Relaxed crystal structures

Zr3Rh7Si4 (C2/m), relaxed in r2SCAN:
{"group": "C2/m", "cell": {"a": 14.673, "b": 3.893, "c": 8.95, "beta": 124.12}, "sites": [["Zr", "2a", 0, 0, 0], ["Zr", "4i", 0.3288, 0, 0.335], ["Rh", "2c", 0, 0, 0.5], ["Rh", "4i", 0.1652, 0, 0.4273], ["Rh", "4i", 0.3045, 0, 0.9583], ["Rh", "4i", 0.4937, 0, 0.7211], ["Si", "4i", 0.1118, 0, 0.8352], ["Si", "4i", 0.3345, 0, 0.7282]]}

Zr2RhCu (P21/m), relaxed in r2SCAN:
{"group": "P2_1/m", "cell": {"a": 5.281, "b": 4.224, "c": 6.646, "beta": 105.15}, "sites": [["Zr", "2e", 0.2122, 0.25, 0.4341], ["Zr", "2e", 0.2257, 0.25, 0.9423], ["Rh", "2e", 0.6756, 0.25, 0.7843], ["Cu", "2e", 0.6646, 0.25, 0.2923]]}

CaZr2Rh3 (P4/mmm), relaxed in r2SCAN:
{"group": "P4/mmm", "cell": {"a": 3.28, "c": 10.456}, "sites": [["Ca", "1a", 0, 0, 0], ["Zr", "2g", 0, 0, 0.3374], ["Rh", "1d", 0.5, 0.5, 0.5], ["Rh", "2h", 0.5, 0.5, 0.2031]]}

Zr3Rh4Si4 (Immm), relaxed in r2SCAN:
{"group": "Immm", "cell": {"a": 3.865, "b": 6.825, "c": 13.029}, "sites": [["Zr", "2a", 0, 0, 0], ["Zr", "4j", 0.5, 0, 0.3772], ["Rh", "8l", 0, 0.2975, 0.3267], ["Si", "4h", 0, 0.1907, 0.5], ["Si", "4i", 0, 0, 0.2176]]}

Y4ZrRh5 (P4/mmm), relaxed in r2SCAN:
{"group": "P4/mmm", "cell": {"a": 3.367, "c": 17.219}, "sites": [["Y", "2g", 0, 0, 0.1975], ["Y", "2g", 0, 0, 0.399], ["Zr", "1a", 0, 0, 0], ["Rh", "1d", 0.5, 0.5, 0.5], ["Rh", "2h", 0.5, 0.5, 0.0876], ["Rh", "2h", 0.5, 0.5, 0.2965]]}

Zr2RhCu (Fm-3m), relaxed in r2SCAN:
{"group": "Fm-3m", "cell": {"a": 6.547}, "sites": [["Zr", "8c", 0.25, 0.25, 0.25], ["Rh", "4a", 0, 0, 0], ["Cu", "4b", 0.5, 0.5, 0.5]]}
